Relaxed crystal structures

La12Co6Ge (Im-3), relaxed in r2SCAN:
{"group": "Im-3", "cell": {"a": 10.121}, "sites": [["La", "24g", 0, 0.1901, 0.3073], ["Co", "12e", 0.1122, 0, 0.5], ["Ge", "2a", 0, 0, 0]]}
